Relaxed structures: Fr2KLaI6

In Fr2KLaI6, a fraction x of the Fr atoms was replaced by Cs. Every composition used one cell of 10 atoms with 2 of these sites, and the atoms and the lattice relaxed.

Fr2KLaI6 (Fm-3m), relaxed in rev-vdW-DF2 (VASP):
{"group": "Fm-3m", "cell": {"a": 12.807}, "sites": [["Fr", "8c", 0.25, 0.25, 0.25], ["I", "24e", 0, 0, 0.2562], ["K", "4a", 0, 0, 0], ["La", "4b", 0, 0, 0.5]]}

Fr2KLaI6 (Fm-3m), relaxed in SG4 (VASP):
{"group": "Fm-3m", "cell": {"a": 12.887}, "sites": [["Fr", "8c", 0.25, 0.25, 0.25], ["I", "24e", 0, 0, 0.2589], ["K", "4a", 0, 0, 0], ["La", "4b", 0, 0, 0.5]]}

Fr2KLaI6 (Fm-3m), relaxed in r2SCAN+D3(BJ) (our DFT code):
{"group": "Fm-3m", "cell": {"a": 12.853}, "sites": [["Fr", "8c", 0.25, 0.25, 0.25], ["I", "24e", 0, 0, 0.2563], ["K", "4a", 0, 0, 0], ["La", "4b", 0, 0, 0.5]]}

Fr2KLaI6 (Fm-3m), relaxed in HSE06 (our DFT code):
{"group": "Fm-3m", "cell": {"a": 13.049}, "sites": [["Fr", "8c", 0.25, 0.25, 0.25], ["I", "24e", 0, 0, 0.2591], ["K", "4a", 0, 0, 0], ["La", "4b", 0, 0, 0.5]]}

Fr2KLaI6 (Fm-3m), relaxed in PBE0 (VASP):
{"group": "Fm-3m", "cell": {"a": 13.04}, "sites": [["Fr", "8c", 0.25, 0.25, 0.25], ["I", "24e", 0, 0, 0.2591], ["K", "4a", 0, 0, 0], ["La", "4b", 0, 0, 0.5]]}

FrCsKLaI6 (F-43m), relaxed in PBEsol (our DFT code):
{"group": "F-43m", "cell": {"a": 12.771}, "sites": [["Cs", "4d", 0.25, 0.25, 0.75], ["Fr", "4c", 0.25, 0.25, 0.25], ["I", "24f", 0, 0, 0.2572], ["K", "4a", 0, 0, 0], ["La", "4b", 0, 0, 0.5]]}

FrCsKLaI6 (F-43m), relaxed in rev-vdW-DF2 (VASP):
{"group": "F-43m", "cell": {"a": 12.802}, "sites": [["Cs", "4d", 0.25, 0.25, 0.75], ["Fr", "4c", 0.25, 0.25, 0.25], ["I", "24f", 0, 0, 0.2562], ["K", "4a", 0, 0, 0], ["La", "4b", 0, 0, 0.5]]}

FrCsKLaI6 (F-43m), relaxed in SG4 (VASP):
{"group": "F-43m", "cell": {"a": 12.887}, "sites": [["Cs", "4d", 0.25, 0.25, 0.75], ["Fr", "4c", 0.25, 0.25, 0.25], ["I", "24f", 0, 0, 0.2589], ["K", "4a", 0, 0, 0], ["La", "4b", 0, 0, 0.5]]}

FrCsKLaI6 (F-43m), relaxed in r2SCAN+D3(BJ) (our DFT code):
{"group": "F-43m", "cell": {"a": 12.847}, "sites": [["Cs", "4d", 0.25, 0.25, 0.75], ["Fr", "4c", 0.25, 0.25, 0.25], ["I", "24f", 0, 0, 0.2563], ["K", "4a", 0, 0, 0], ["La", "4b", 0, 0, 0.5]]}

FrCsKLaI6 (F-43m), relaxed in HSE06 (our DFT code):
{"group": "F-43m", "cell": {"a": 13.041}, "sites": [["Cs", "4d", 0.25, 0.25, 0.75], ["Fr", "4c", 0.25, 0.25, 0.25], ["I", "24f", 0, 0, 0.259], ["K", "4a", 0, 0, 0], ["La", "4b", 0, 0, 0.5]]}

FrCsKLaI6 (F-43m), relaxed in PBE0 (VASP):
{"group": "F-43m", "cell": {"a": 13.033}, "sites": [["Cs", "4d", 0.25, 0.25, 0.75], ["Fr", "4c", 0.25, 0.25, 0.25], ["I", "24f", 0, 0, 0.2591], ["K", "4a", 0, 0, 0], ["La", "4b", 0, 0, 0.5]]}

Cs2KLaI6 (Fm-3m), relaxed in PBEsol (our DFT code):
{"group": "Fm-3m", "cell": {"a": 12.768}, "sites": [["Cs", "8c", 0.25, 0.25, 0.25], ["I", "24e", 0, 0, 0.2571], ["K", "4a", 0, 0, 0], ["La", "4b", 0, 0, 0.5]]}

Cs2KLaI6 (Fm-3m), relaxed in rev-vdW-DF2 (VASP):
{"group": "Fm-3m", "cell": {"a": 12.797}, "sites": [["Cs", "8c", 0.25, 0.25, 0.25], ["I", "24e", 0, 0, 0.2561], ["K", "4a", 0, 0, 0], ["La", "4b", 0, 0, 0.5]]}

Cs2KLaI6 (Fm-3m), relaxed in SG4 (VASP):
{"group": "Fm-3m", "cell": {"a": 12.887}, "sites": [["Cs", "8c", 0.25, 0.25, 0.25], ["I", "24e", 0, 0, 0.2589], ["K", "4a", 0, 0, 0], ["La", "4b", 0, 0, 0.5]]}

Cs2KLaI6 (Fm-3m), relaxed in r2SCAN+D3(BJ) (our DFT code):
{"group": "Fm-3m", "cell": {"a": 12.84}, "sites": [["Cs", "8c", 0.25, 0.25, 0.25], ["I", "24e", 0, 0, 0.2562], ["K", "4a", 0, 0, 0], ["La", "4b", 0, 0, 0.5]]}

Cs2KLaI6 (Fm-3m), relaxed in HSE06 (our DFT code):
{"group": "Fm-3m", "cell": {"a": 13.032}, "sites": [["Cs", "8c", 0.25, 0.25, 0.25], ["I", "24e", 0, 0, 0.2589], ["K", "4a", 0, 0, 0], ["La", "4b", 0, 0, 0.5]]}

Cs2KLaI6 (Fm-3m), relaxed in PBE0 (VASP):
{"group": "Fm-3m", "cell": {"a": 13.024}, "sites": [["Cs", "8c", 0.25, 0.25, 0.25], ["I", "24e", 0, 0, 0.259], ["K", "4a", 0, 0, 0], ["La", "4b", 0, 0, 0.5]]}
